Relaxed surfaces of BaAuC6 (R3m)

Miller indices refer to the conventional cell with roughly a = 4.9 Å, c = 65.5 Å. A slab's termination, or an adsorbate's site, needn't be the most stable one. Unless it was free, the lattice is the bulk crystal's, which may come from another functional.

A (0001) slab (4 Au, 4 Ba and 24 C atoms), relaxed in r2SCAN+rVV10 with the first 14 atoms held:
32
Lattice="4.9367 0 0 -2.4684 4.2753 0 0 0 34.3567" pbc="T T F"
Au 2.468 1.425 12.542
Au 0 2.85 12.541
Ba 0 0 14.575
Au 2.468 1.425 16.592
Au 0 2.85 16.592
Ba 0 0 18.488
C 1.237 0.714 21.197
C 3.7 0.714 21.197
C 0 1.428 21.197
C 2.468 1.425 21.226
C 2.468 2.847 21.197
C 0 2.85 21.226
C -1.232 3.561 21.197
C 1.232 3.561 21.197
C 1.234 0.713 7.887
C 3.702 0.713 7.887
C 0 1.425 7.887
C 2.468 1.425 7.915
C 0 2.85 7.915
C 2.468 2.85 7.887
C -1.234 3.563 7.887
C 1.234 3.563 7.887
Ba 0 0 10.658
Ba 0 0 23.782
C 2.468 1.425 26.419
C 0 2.85 26.419
C 1.233 0.712 26.468
C 3.703 0.712 26.468
C 0 1.424 26.468
C 2.468 2.851 26.468
C -1.235 3.563 26.468
C 1.235 3.563 26.468

A (0001) slab (4 Au, 4 Ba and 24 C atoms), relaxed in r2SCAN+rVV10 with the first 14 atoms held:
32
Lattice="4.9367 0 0 -2.4684 4.2753 0 0 0 35.0837" pbc="T T F"
C 0 0 13.885
C 2.468 0 13.857
C 0 1.425 13.859
C 2.468 1.425 13.884
C -1.234 2.138 13.857
C 1.234 2.138 13.857
C -1.234 3.563 13.859
C 1.234 3.563 13.859
Ba 0 2.85 16.607
Au 0 0 18.499
Au 2.468 1.425 18.498
Ba 0 2.85 20.532
Au 0 0 22.549
Au 2.468 1.425 22.55
Ba 0 0 8.017
C 2.468 1.425 10.54
C 0 2.85 10.54
C 1.234 0.712 10.597
C 3.703 0.712 10.597
C 0 1.424 10.595
C 2.468 2.851 10.597
C -1.235 3.563 10.595
C 1.235 3.563 10.595
Ba 0 2.85 24.436
C 0 0 27.175
C 2.468 0 27.205
C 0 1.425 27.205
C 2.468 1.425 27.175
C -1.234 2.138 27.205
C 1.234 2.138 27.205
C -1.234 3.563 27.205
C 1.234 3.563 27.205

A (11-20) slab (20 Au, 20 Ba and 120 C atoms), relaxed in r2SCAN+rVV10 with the first 44 atoms held:
160
Lattice="8.5507 0 0 2.8502 21.8516 0 0 0 28.143" pbc="T T F"
C 3.561 13.292 12.84
C 4.989 13.292 12.84
C 7.837 13.292 12.835
C 9.265 13.292 12.835
C 3.563 18.551 12.837
C 4.988 18.552 12.837
C 7.838 18.551 12.838
C 9.263 18.552 12.838
C 3.563 21.849 12.837
C 6.413 21.847 12.838
C 7.838 21.849 12.838
C 10.688 21.847 12.837
C 2.85 0.022 14.071
C 5.7 0.023 14.071
Ba 8.551 2.745 14.071
Au 2.85 4.637 14.071
Au 5.7 4.637 14.071
Ba 8.551 6.67 14.071
Au 2.85 8.688 14.071
Au 5.7 8.687 14.071
Ba 8.551 10.584 14.071
C 2.85 13.322 14.071
C 5.7 13.322 14.071
C 7.123 13.292 14.071
C 9.979 13.292 14.071
Ba 8.551 15.89 14.071
C 2.85 18.506 14.071
C 5.7 18.505 14.071
C 7.126 18.552 14.071
C 9.975 18.551 14.071
C 4.276 21.847 14.071
C 9.975 21.849 14.071
C 3.561 13.292 15.303
C 4.989 13.292 15.303
C 7.837 13.292 15.308
C 9.265 13.292 15.308
C 3.563 18.551 15.306
C 4.988 18.552 15.306
C 7.838 18.551 15.305
C 9.263 18.552 15.305
C 3.563 21.849 15.306
C 6.413 21.847 15.305
C 7.838 21.849 15.305
C 10.688 21.847 15.306
Ba 8.55 15.418 7.911
C 3.659 13 8.038
C 4.892 13 8.038
C 3.658 1.262 8.27
C 4.892 1.262 8.27
C 3.661 17.031 8.345
C 4.891 17.032 8.344
Ba 8.553 2.912 8.506
Ba 8.551 10.907 8.832
C 2.758 13.144 9.121
C 5.793 13.144 9.121
C 7.173 13.212 9.097
C 9.929 13.212 9.097
C 1.384 0.807 9.243
C 2.757 0.755 9.248
C 5.793 0.756 9.249
C 7.166 0.81 9.244
Au 2.856 5.253 9.215
Au 5.695 5.253 9.215
Au 2.866 8.409 9.252
Au 5.685 8.409 9.253
C 7.162 17.357 9.345
C 9.94 17.356 9.347
C 2.753 17.551 9.312
C 5.799 17.551 9.311
Ba 8.551 6.795 9.56
C 3.562 13.225 10.35
C 4.989 13.225 10.35
C 7.831 13.331 10.349
C 9.271 13.331 10.349
C 3.56 0.26 10.382
C 4.989 0.26 10.382
C 0.72 0.376 10.408
C 7.83 0.376 10.409
C 3.557 18.199 10.377
C 4.994 18.199 10.377
C 7.831 17.891 10.469
C 9.271 17.891 10.469
Ba 4.276 2.965 11.153
Ba 4.275 10.527 11.426
C 1.427 0.113 11.611
C 2.85 0.069 11.604
C 5.7 0.068 11.604
C 7.124 0.111 11.611
Au 1.407 4.624 11.637
Au 7.144 4.624 11.637
C 2.842 13.271 11.599
C 5.708 13.271 11.599
C 7.128 13.322 11.598
C 9.974 13.322 11.598
Ba 4.276 15.805 11.624
C 7.123 18.33 11.62
C 9.979 18.331 11.62
C 2.85 18.442 11.598
C 5.701 18.442 11.598
Au 1.406 8.856 11.656
Au 7.145 8.856 11.656
Ba 4.275 6.715 11.803
Ba 4.275 6.715 16.34
C 1.427 0.113 16.532
C 2.85 0.069 16.539
C 5.7 0.068 16.539
C 7.124 0.111 16.532
Au 1.407 4.624 16.506
Au 7.144 4.624 16.506
Au 1.406 8.856 16.487
Au 7.145 8.856 16.487
C 2.842 13.271 16.544
C 5.708 13.271 16.544
C 7.128 13.322 16.545
C 9.974 13.322 16.545
Ba 4.276 15.805 16.519
C 7.123 18.33 16.523
C 9.979 18.331 16.523
C 2.85 18.442 16.545
C 5.701 18.442 16.545
Ba 4.275 10.527 16.717
Ba 4.276 2.965 16.99
C 0.72 0.376 17.735
C 7.83 0.376 17.734
C 7.831 17.891 17.674
C 9.271 17.891 17.674
C 3.56 0.26 17.761
C 4.989 0.26 17.761
C 3.562 13.225 17.793
C 4.989 13.225 17.793
C 7.831 13.331 17.794
C 9.271 13.331 17.794
C 3.557 18.199 17.766
C 4.994 18.199 17.766
Ba 8.551 6.795 18.583
C 7.162 17.357 18.798
C 9.94 17.356 18.796
C 2.753 17.551 18.831
C 5.799 17.551 18.832
C 1.384 0.807 18.9
C 2.757 0.755 18.895
C 5.793 0.756 18.894
C 7.166 0.81 18.899
Au 2.856 5.253 18.928
Au 5.695 5.253 18.928
Au 2.866 8.409 18.89
Au 5.685 8.409 18.89
C 2.758 13.144 19.022
C 5.793 13.144 19.022
C 7.173 13.212 19.046
C 9.929 13.212 19.046
Ba 8.551 10.907 19.311
Ba 8.553 2.912 19.637
C 3.661 17.031 19.798
C 4.891 17.032 19.799
C 3.658 1.262 19.873
C 4.892 1.262 19.873
C 3.659 13 20.105
C 4.892 13 20.105
Ba 8.55 15.418 20.232

A (01-12) slab (12 Au, 12 Ba and 72 C atoms), relaxed in r2SCAN+rVV10 with the first 39 atoms held:
96
Lattice="4.9367 0 0 0 22.0367 0 0 0 29.5049" pbc="T T F"
C 0 12.996 12.449
C 1.234 18.303 12.42
C 3.703 18.303 12.42
C 2.468 13.026 12.45
Au 0 4.23 12.74
C 1.234 21.573 12.846
C 3.703 21.573 12.846
C 0 18.212 13.126
C 2.468 18.166 13.121
Au 0 8.246 13.264
Ba 2.468 2.169 13.908
C 0 12.841 13.863
C 2.468 12.812 13.857
C 1.234 21.387 14.26
C 3.703 21.387 14.26
Ba 2.468 6.061 14.416
C 0 17.981 14.534
C 2.468 18.026 14.54
C 1.232 12.72 14.565
C 3.705 12.72 14.565
Ba 2.468 9.942 14.922
C 0 21.322 14.969
C 2.468 21.296 14.967
C 1.235 17.936 15.247
C 3.702 17.936 15.247
Au 0 3.86 15.566
Ba 2.468 15.203 15.609
C 1.232 12.535 15.981
C 3.705 12.535 15.981
Au 0 7.878 16.09
C 0 21.111 16.379
C 2.468 21.138 16.383
C 2.468 12.443 16.689
C 0 12.473 16.69
C 1.235 17.75 16.659
C 3.702 17.75 16.659
Au 2.468 3.677 16.98
C 1.234 21.02 17.086
C 3.702 21.02 17.086
Ba 0 3.615 7.736
C 0 1.221 8.19
C 2.468 1.434 8.243
Ba 0 16.155 8.474
Au 2.468 5.709 8.705
C 1.241 0.941 8.819
C 3.696 0.941 8.819
Au 2.468 8.594 9.181
C 0 13.791 9.683
C 2.468 13.89 9.669
C 1.239 0.306 10.117
C 3.697 0.306 10.117
Ba 0 10.776 10.263
C 2.468 17.968 10.254
C 0 18.057 10.285
C 1.241 13.574 10.355
C 3.696 13.574 10.355
Ba 0 6.661 10.531
C 0 0.054 10.771
C 2.468 0.065 10.785
C 1.238 18.193 10.975
C 3.699 18.193 10.975
Au 2.468 4.489 11.355
C 1.238 13.16 11.755
C 3.699 13.16 11.755
Au 2.468 8.639 11.973
C 0 21.72 12.15
C 2.468 21.703 12.15
C 0 17.517 17.339
C 2.468 17.56 17.35
Au 2.468 7.797 17.457
C 0 12.256 18.105
C 2.468 12.261 18.101
Ba 0 5.464 18.352
C 1.238 21.13 18.531
C 3.699 21.13 18.531
C 0 16.957 18.655
C 2.468 16.967 18.651
C 1.239 12.152 18.8
C 3.698 12.152 18.8
C 0 21.209 19.226
C 2.468 21.419 19.224
C 1.238 16.613 19.274
C 3.698 16.613 19.274
Au 2.468 3.853 19.818
Ba 0 9.239 19.784
Au 2.468 6.805 20.11
Ba 0 1.45 20.166
C 1.245 11.898 20.227
C 3.691 11.898 20.227
C 1.241 15.836 20.493
C 3.696 15.836 20.493
C 0 11.7 20.898
C 2.468 11.793 20.975
C 0 15.432 21.059
C 2.468 15.397 21.108
Ba 0 13.437 22.748

A (10-11) slab (12 Au, 12 Ba and 72 C atoms), relaxed in r2SCAN+rVV10 with the first 36 atoms held:
96
Lattice="4.9367 0 0 -2.4684 21.898 0 0 0 28.3839" pbc="T T F"
C 2.468 0.115 11.949
C 0 0.09 11.951
C 0 18.651 12.169
C 2.468 18.697 12.166
C 2.468 13.449 12.505
C 0 13.479 12.506
Au 0 8.854 12.808
C -1.235 18.745 12.877
C 1.235 18.745 12.877
Au 0 4.813 13.071
C -1.232 13.496 13.217
C 1.232 13.496 13.217
C 0 0.209 13.371
C 2.468 0.181 13.373
Ba 2.468 16.134 13.761
C 1.234 0.229 14.084
C 3.703 0.229 14.084
Ba 2.468 10.84 14.106
C -1.235 18.836 14.298
C 1.235 18.836 14.298
Ba 2.468 6.934 14.361
Ba 2.468 3.017 14.616
C -1.232 13.589 14.642
C 1.232 13.589 14.642
C 0 18.838 15.013
C 2.468 18.884 15.009
C 2.468 13.635 15.355
C 0 13.665 15.35
C 1.234 0.32 15.506
C 3.703 0.32 15.506
Au 0 9.041 15.652
Au 0 4.998 15.915
C 0 0.393 16.216
C 2.468 0.368 16.218
C 2.468 18.929 16.435
C 0 18.975 16.433
Ba 0 15.032 6.514
C 0 13.144 8.232
C 2.468 13.261 8.165
C 2.468 16.944 8.21
Ba 0 2.904 8.343
C 0 16.985 8.256
Au 2.468 8.174 8.753
Au 2.468 5.212 8.865
C -1.245 13.255 8.923
C 1.245 13.255 8.923
C -1.241 17.346 8.851
C 1.241 17.346 8.851
C 0 0.59 9.149
C 2.468 0.803 9.166
Ba 0 10.574 9.323
C 1.239 0.44 9.828
C 3.697 0.44 9.828
C -1.239 18.011 10.133
C 1.239 18.011 10.133
Ba 0 6.66 10.419
C -1.239 13.344 10.373
C 1.239 13.344 10.373
C 0 18.278 10.788
C 2.468 18.288 10.795
C 0 13.381 11.075
C 2.468 13.383 11.081
C 1.238 0.148 11.245
C 3.699 0.148 11.245
Au 2.468 8.914 11.468
Au 2.468 4.732 11.706
C 0 13.797 16.776
C 2.468 13.789 16.772
Au 2.468 9.224 16.967
C -1.237 18.868 17.142
C 1.237 18.868 17.142
Au 2.468 5.187 17.301
C -1.239 13.859 17.474
C 1.239 13.859 17.474
C 0 0.638 17.623
C 2.468 0.647 17.612
C 1.239 0.836 18.296
C 3.698 0.836 18.296
Ba 0 7.352 18.307
C -1.24 18.489 18.538
C 1.24 18.489 18.538
C -1.246 13.928 18.922
C 1.246 13.928 18.922
C 0 18.236 19.187
C 2.468 18.153 19.219
C 1.241 1.386 19.632
C 3.696 1.386 19.632
C 0 13.957 19.617
C 2.468 13.873 19.667
Au 2.468 9.137 19.784
Au 2.468 6.203 20.036
Ba 0 11.499 20.141
C 2.468 1.85 20.229
C 0 1.635 20.277
Ba 0 4.024 20.761
Ba 0 16.271 20.888

A (11-23) slab (20 Au, 20 Ba and 120 C atoms), relaxed in r2SCAN+rVV10 with the first 76 atoms held:
160
Lattice="8.5507 0 0 -1.4251 21.9905 0 0 0 30.1471" pbc="T T F"
Ba 4.275 6.351 12.328
C -0.712 18.295 12.435
C 0.712 18.296 12.435
C 3.563 18.295 12.436
C 4.988 18.296 12.436
Au 1.425 8.355 12.555
Au 7.126 8.356 12.555
Ba 4.275 10.24 12.767
C -0.712 21.572 12.805
C 2.138 21.57 12.806
C 3.563 21.572 12.806
C 6.413 21.57 12.805
C 2.847 12.931 13.071
C 5.703 12.931 13.071
C 1.425 12.961 13.075
C 7.126 12.961 13.075
Ba 4.275 15.512 13.363
C 1.425 18.111 13.657
C 7.126 18.112 13.657
C 2.851 18.158 13.662
C 5.7 18.157 13.662
C 0 21.432 14.032
C 5.7 21.433 14.032
C 1.425 21.459 14.035
C 4.275 21.459 14.035
Ba 0 2.173 14.34
C -0.714 12.793 14.295
C 0.714 12.793 14.295
C 3.561 12.792 14.3
C 4.989 12.792 14.3
Au 2.85 4.053 14.553
Au 5.7 4.054 14.553
Ba 0 6.074 14.781
C -0.712 18.018 14.889
C 0.712 18.019 14.889
C 3.563 18.018 14.888
C 4.988 18.019 14.888
Au 2.85 8.079 15.007
Au 5.7 8.078 15.007
Ba 0 9.963 15.22
C -0.712 21.295 15.259
C 2.138 21.293 15.258
C 3.563 21.295 15.258
C 6.413 21.293 15.258
C 1.428 12.654 15.524
C 2.85 12.684 15.528
C 5.7 12.684 15.528
C 7.123 12.654 15.524
Ba 0 15.235 15.816
C 2.85 17.835 16.109
C 5.7 17.834 16.109
C 1.424 17.88 16.114
C 7.126 17.881 16.115
C 0 21.182 16.488
C 1.425 21.156 16.485
C 4.276 21.155 16.484
C 5.7 21.182 16.487
C 3.561 12.516 16.748
C 4.989 12.516 16.748
Ba 4.275 1.896 16.793
C -0.714 12.515 16.753
C 0.714 12.515 16.753
Au 1.425 3.777 17.005
Au 7.126 3.776 17.005
Ba 4.275 5.797 17.234
C -0.712 17.741 17.34
C 0.712 17.742 17.34
C 3.563 17.741 17.341
C 4.988 17.742 17.342
Au 1.425 7.801 17.46
Au 7.126 7.802 17.46
Ba 4.275 9.686 17.673
C -0.712 21.018 17.711
C 2.138 21.016 17.711
C 3.563 21.018 17.711
C 6.413 21.016 17.711
C 3.658 1.301 8.389
C 4.891 1.302 8.388
Ba 0.001 2.914 8.775
C 2.757 0.704 9.314
C 5.791 0.705 9.314
C 1.384 0.757 9.314
C 7.164 0.759 9.316
C 3.659 13.455 9.536
C 4.892 13.455 9.535
Au 2.844 5.01 9.71
Au 5.707 5.008 9.71
Ba 0 11.22 9.923
Ba -0.001 16.064 9.934
C 3.659 17.866 10.141
C 4.892 17.864 10.143
Ba -0.001 6.729 10.18
Au 2.873 8.635 10.188
Au 5.677 8.635 10.189
C 3.56 0.1 10.393
C 4.989 0.1 10.392
C 0.72 0.214 10.432
C 7.829 0.214 10.432
C 2.756 13.339 10.621
C 5.794 13.338 10.621
C 7.174 13.449 10.612
C 1.377 13.45 10.612
C 1.376 18.117 11.191
C 2.753 18.121 11.213
C 5.798 18.12 11.213
C 7.175 18.115 11.191
Ba 4.274 2.661 11.552
C 0.001 21.819 11.599
C 1.424 21.772 11.587
C 4.275 21.772 11.587
C 5.698 21.817 11.599
C 3.562 13.099 11.829
C 4.989 13.099 11.829
C -0.721 13.249 11.857
C 0.721 13.249 11.857
Au 1.403 4.329 12.117
Au 7.147 4.328 12.116
C 1.423 12.405 17.986
C 2.842 12.363 17.98
C 5.708 12.362 17.98
C 7.128 12.405 17.986
Ba 4.277 14.892 18.164
C 1.428 17.381 18.525
C 7.123 17.381 18.524
C 2.85 17.487 18.559
C 5.701 17.488 18.558
C 1.333 21.077 18.942
C 4.366 21.078 18.942
C -0.045 21.078 18.958
C 5.744 21.076 18.958
C 3.562 12.182 19.217
C 4.989 12.181 19.217
C -0.721 12.271 19.227
C 0.721 12.272 19.227
Au 2.877 3.555 19.363
Au 5.674 3.556 19.363
Ba 0 5.508 19.395
C -0.721 16.81 19.617
C 0.722 16.81 19.617
C 3.558 17.096 19.74
C 4.995 17.095 19.739
Au 2.872 7.486 19.822
Au 5.679 7.486 19.822
Ba -0.002 1.057 19.964
C 2.234 21.199 20.032
C 3.466 21.198 20.035
Ba 0.001 9.683 20.445
C 2.758 11.969 20.43
C 5.792 11.968 20.429
C 1.378 12.022 20.459
C 7.173 12.02 20.459
C 1.389 16.153 20.672
C 7.163 16.154 20.672
C 2.754 16.336 20.726
C 5.798 16.335 20.726
C 3.659 11.721 21.492
C 4.892 11.72 21.493
C 3.662 15.714 21.629
C 4.892 15.713 21.633
Ba -0.003 14.072 21.886

A (0 1 -1 11) slab (16 Au, 16 Ba and 96 C atoms), relaxed in r2SCAN+rVV10 with the first 49 atoms held:
128
Lattice="4.9367 0 0 2.4684 26.893 0 0 0 29.5289" pbc="T T F"
C 4.937 3.63 12.143
C 2.468 3.651 12.158
C 3.7 19.832 12.368
C 6.173 19.832 12.368
Au 2.468 9.063 12.532
C 4.937 26.146 12.511
C 2.468 26.184 12.537
Ba 4.937 6.694 12.587
C 4.937 19.416 12.948
C 2.468 19.442 12.963
C 2.468 2.799 13.3
C 4.937 2.821 13.316
Ba 4.937 22.359 13.302
Au 4.937 13.184 13.735
Ba 2.468 15.556 13.683
C 2.468 25.315 13.668
C 4.937 25.352 13.695
C 1.234 2.385 13.88
C 3.703 2.385 13.88
C 2.468 18.589 14.101
C 4.937 18.611 14.121
C 3.703 24.938 14.275
C 6.17 24.938 14.275
C 3.705 18.172 14.681
C 6.168 18.172 14.681
Au 2.468 7.4 14.848
Ba 4.937 9.883 14.875
Au 2.468 12.353 14.893
C 1.234 1.553 15.037
C 3.703 1.553 15.037
C 3.703 24.106 15.432
C 6.17 24.106 15.432
C 2.468 1.138 15.617
C 4.937 1.159 15.632
C 3.705 17.34 15.841
C 6.168 17.34 15.841
Au 4.937 6.57 16.006
C 2.468 23.654 15.984
C 4.937 23.692 16.011
Ba 2.468 4.202 16.061
C 2.468 16.924 16.422
C 4.937 16.95 16.437
C 2.468 0.329 16.79
C 4.937 0.307 16.774
Ba 2.468 19.867 16.775
C 4.937 22.823 17.142
Au 2.468 10.692 17.209
Ba 4.937 13.063 17.156
C 2.468 22.86 17.169
Ba 2.468 23.948 6.815
C 3.697 26.231 7.727
C 6.176 26.231 7.727
Ba 4.937 14.801 8.016
Au 2.468 17.179 8.067
Au 2.468 12.81 8.296
C 2.468 26.547 8.396
C 4.937 26.538 8.371
C 1.237 7.102 8.588
C 3.7 7.102 8.588
Ba 2.468 9.457 8.576
C 3.695 22.419 8.862
C 6.178 22.419 8.862
C 2.468 6.5 9.001
C 4.937 6.508 8.975
Au 4.937 11.802 9.333
C 4.937 21.992 9.438
C 2.468 21.982 9.459
C 2.468 26.832 9.803
C 4.937 26.828 9.785
C 2.468 5.409 9.945
C 4.937 5.387 9.902
Ba 4.937 18.089 10.165
C 1.234 4.91 10.437
C 3.703 4.91 10.437
Au 2.468 15.612 10.379
C 3.704 26.815 10.507
C 6.17 26.815 10.507
C 2.468 21.12 10.632
C 4.937 21.11 10.607
C 3.7 20.682 11.195
C 6.173 20.682 11.195
Au 4.937 9.886 11.424
Ba 2.468 12.299 11.521
Au 4.937 14.889 11.459
C 1.234 4.034 11.565
C 3.703 4.034 11.565
C 3.703 26.462 11.881
C 6.171 26.462 11.881
C 3.703 26.797 17.356
C 6.17 26.797 17.356
C 2.468 16.139 17.612
C 4.937 16.171 17.63
C 3.701 22.447 17.746
C 6.173 22.447 17.746
Ba 2.468 7.425 18.231
C 3.703 15.756 18.206
C 6.171 15.756 18.206
Au 4.937 9.857 18.251
Au 4.937 4.95 18.355
C 3.703 25.962 18.522
C 6.17 25.962 18.522
C 3.702 21.516 18.834
C 6.171 21.516 18.834
C 2.468 25.541 19.094
C 4.937 25.556 19.098
Au 2.468 3.858 19.235
C 4.937 20.944 19.245
C 3.701 14.847 19.311
C 6.172 14.847 19.311
C 2.468 20.992 19.326
Ba 4.937 1.802 19.452
C 2.468 14.349 19.812
C 4.937 14.342 19.829
C 4.937 19.728 20.033
C 2.468 19.732 20.064
C 4.937 24.658 20.247
Au 4.937 7.871 20.28
C 2.468 24.651 20.26
C 3.702 19.091 20.379
C 6.171 19.091 20.379
C 2.468 13.227 20.731
C 4.937 13.2 20.745
C 3.707 24.232 20.77
C 6.167 24.232 20.77
Ba 2.468 10.253 21.01
C 1.24 12.61 21.127
C 3.697 12.61 21.127
Ba 4.937 16.94 21.285

A (1 0 -1 10) slab (12 Au, 12 Ba and 72 C atoms), relaxed in r2SCAN+rVV10 with the first 36 atoms held:
96
Lattice="4.9367 0 0 0 26.088 0 0 0 26.0729" pbc="T T F"
C 1.235 22.157 10.994
C 3.702 22.157 10.994
C 1.237 16.195 11.481
C 3.7 16.195 11.481
C 1.234 0.386 11.581
C 3.702 0.386 11.581
C 0 16.585 12.079
C 2.468 16.608 12.06
C 0 0.776 12.178
C 2.468 0.797 12.163
Au 2.468 11.169 12.205
C 1.235 22.934 12.188
C 3.702 22.934 12.188
Ba 0 13.536 12.362
C 0 23.286 12.81
C 2.468 23.324 12.784
Ba 2.468 20.316 13.045
Ba 2.468 4.635 13.064
Au 0 6.998 13.224
C 0 17.386 13.254
C 2.468 17.36 13.268
C 0 1.576 13.357
C 2.468 1.553 13.372
C 1.232 17.75 13.866
C 3.705 17.75 13.866
C 1.234 1.944 13.968
C 3.703 1.944 13.968
C 0 24.102 13.979
C 2.468 24.063 14.004
Au 2.468 7.777 14.417
Ba 0 10.258 14.5
Au 2.468 12.727 14.592
C 1.234 24.492 14.575
C 3.703 24.492 14.575
C 1.234 2.721 15.162
C 3.703 2.721 15.162
C 1.228 1.307 7.617
C 3.708 1.307 7.617
Ba 0 3.696 7.628
C 0 0.813 8.17
C 2.468 0.842 8.154
Ba 2.468 10.838 8.422
C 1.239 13.201 8.408
C 3.697 13.201 8.408
Ba 0 17.609 8.521
C 0 13.775 8.812
C 2.468 13.799 8.825
Au 0 8.299 9.052
C 1.235 19.788 9.361
C 3.702 19.788 9.361
C 0 0.199 9.479
C 2.468 0.21 9.463
Au 2.468 4.917 9.734
C 0 20.426 9.705
C 2.468 20.42 9.689
C 0 14.875 9.779
C 2.468 14.874 9.802
C 1.236 0.112 10.177
C 3.701 0.112 10.177
C 1.236 15.344 10.327
C 3.7 15.344 10.327
C 0 21.624 10.528
C 2.468 21.648 10.483
Au 0 5.672 10.73
Ba 2.468 7.993 11.128
Au 0 10.384 11.051
C 1.232 18.558 15.075
C 3.705 18.558 15.075
C 0 18.987 15.643
C 0 3.183 15.692
C 2.468 3.166 15.726
Au 0 13.495 15.662
C 2.468 18.976 15.668
C 1.235 24.921 15.932
C 3.701 24.921 15.932
Ba 2.468 15.917 15.988
Au 2.468 9.551 16.633
C 0 24.957 16.635
C 0 4.222 16.692
C 2.468 4.232 16.713
C 2.468 24.95 16.652
C 0 19.87 16.801
C 2.468 19.881 16.821
C 1.232 4.808 17.127
C 3.705 4.808 17.127
Ba 0 7.161 17.186
C 1.228 20.33 17.381
C 3.709 20.33 17.381
Au 0 10.495 17.75
Ba 2.468 12.522 17.999
C 0 24.65 18.042
Au 0 14.913 18.059
C 2.468 24.637 18.064
C 1.229 24.31 18.696
C 3.708 24.31 18.696
Ba 0 21.936 19.402

A (1 0 -1 16) slab (16 Au, 16 Ba and 96 C atoms), relaxed in r2SCAN+rVV10 with the first 48 atoms held:
128
Lattice="4.9367 0 0 0 31.5818 0 0 0 27.4844" pbc="T T F"
C 0 29.267 11.384
C 2.468 29.299 11.35
C 1.237 22.059 11.698
C 3.7 22.059 11.698
C 0 22.575 12.192
C 2.468 22.593 12.169
Ba 2.468 26.428 12.287
C 0 30.328 12.338
C 1.234 3.598 12.423
C 3.703 3.598 12.423
C 2.468 30.295 12.371
Au 2.468 10.411 12.523
Au 0 16.3 12.556
C 1.234 30.843 12.83
C 3.703 30.843 12.83
C 0 4.131 12.896
C 2.468 4.114 12.915
Ba 0 8.073 12.903
Ba 2.468 13.875 13.027
Ba 0 19.67 13.159
C 0 23.622 13.155
C 2.468 23.6 13.174
Au 0 11.44 13.509
Au 2.468 17.329 13.543
C 1.232 24.115 13.668
C 3.705 24.115 13.668
C 1.234 0.288 13.816
C 3.703 0.288 13.816
C 0 5.141 13.902
C 2.468 5.161 13.882
C 0 0.803 14.308
C 2.468 0.772 14.342
C 1.234 5.657 14.394
C 3.702 5.657 14.394
C 1.232 25.146 14.656
C 3.705 25.146 14.656
C 0 25.68 15.127
C 2.468 25.662 15.15
Ba 0 29.515 15.245
C 0 1.8 15.329
C 2.468 1.832 15.296
C 1.234 6.685 15.381
C 3.702 6.685 15.381
Au 0 13.497 15.481
Au 2.468 19.387 15.514
C 0 7.201 15.873
C 2.468 7.218 15.854
Ba 2.468 11.159 15.861
C 0 30.532 8.045
C 2.468 30.535 8.045
Ba 0 22.706 8.408
C 1.234 31.033 8.466
C 3.703 31.033 8.466
C 1.234 25.001 8.893
C 3.702 25.001 8.893
C 0 25.692 9.116
C 2.468 25.689 9.084
C 1.239 18.588 9.163
C 3.698 18.588 9.163
C 1.234 0.541 9.443
C 3.703 0.541 9.443
C 0 19.212 9.49
C 2.468 19.243 9.49
C 2.468 27.066 9.575
Ba 2.468 16.284 9.706
C 0 27.034 9.664
C 0 1.055 9.92
C 2.468 1.051 9.921
Au 0 7.133 9.852
Au 2.468 12.892 9.949
Ba 2.468 5.093 10.016
C 1.235 27.671 9.965
C 3.702 27.671 9.965
Ba 0 10.799 10.094
C 0 20.432 10.294
C 2.468 20.448 10.297
Au 2.468 8.321 10.601
C 1.236 20.998 10.742
C 3.7 20.998 10.742
Au 0 14.063 10.789
C 0 2.088 10.91
C 2.468 2.074 10.925
C 1.236 28.785 10.862
C 3.7 28.785 10.862
C 1.233 2.58 11.423
C 3.704 2.58 11.423
C 1.234 2.223 15.893
C 3.703 2.223 15.893
Ba 0 16.807 16.01
Ba 2.468 22.654 16.059
C 2.468 26.702 16.137
C 0 26.678 16.159
Au 2.468 14.427 16.419
Au 0 20.25 16.489
C 1.234 27.181 16.667
C 3.702 27.181 16.667
C 0 8.25 16.853
C 2.468 8.238 16.862
C 1.233 2.806 17.188
C 3.704 2.806 17.188
C 1.235 8.772 17.34
C 3.701 8.772 17.34
C 1.235 28.201 17.691
C 3.701 28.201 17.691
C 0 2.942 17.896
C 2.468 2.943 17.878
C 1.236 9.97 18.178
C 3.701 9.97 18.178
C 0 28.714 18.206
C 2.468 28.721 18.178
Au 0 22.314 18.399
C 0 10.626 18.462
C 2.468 10.629 18.519
Au 2.468 16.24 18.487
Ba 0 13.265 18.826
Ba 2.468 19.62 18.87
Ba 0 25.594 18.955
Au 2.468 23.504 19.132
Au 0 17.343 19.167
C 0 29.771 19.221
C 2.468 29.757 19.2
C 0 2.902 19.34
C 2.468 2.907 19.314
C 1.241 30.287 19.718
C 3.696 30.287 19.718
C 1.24 2.718 20.029
C 3.697 2.718 20.029
Ba 2.468 0.662 21.377
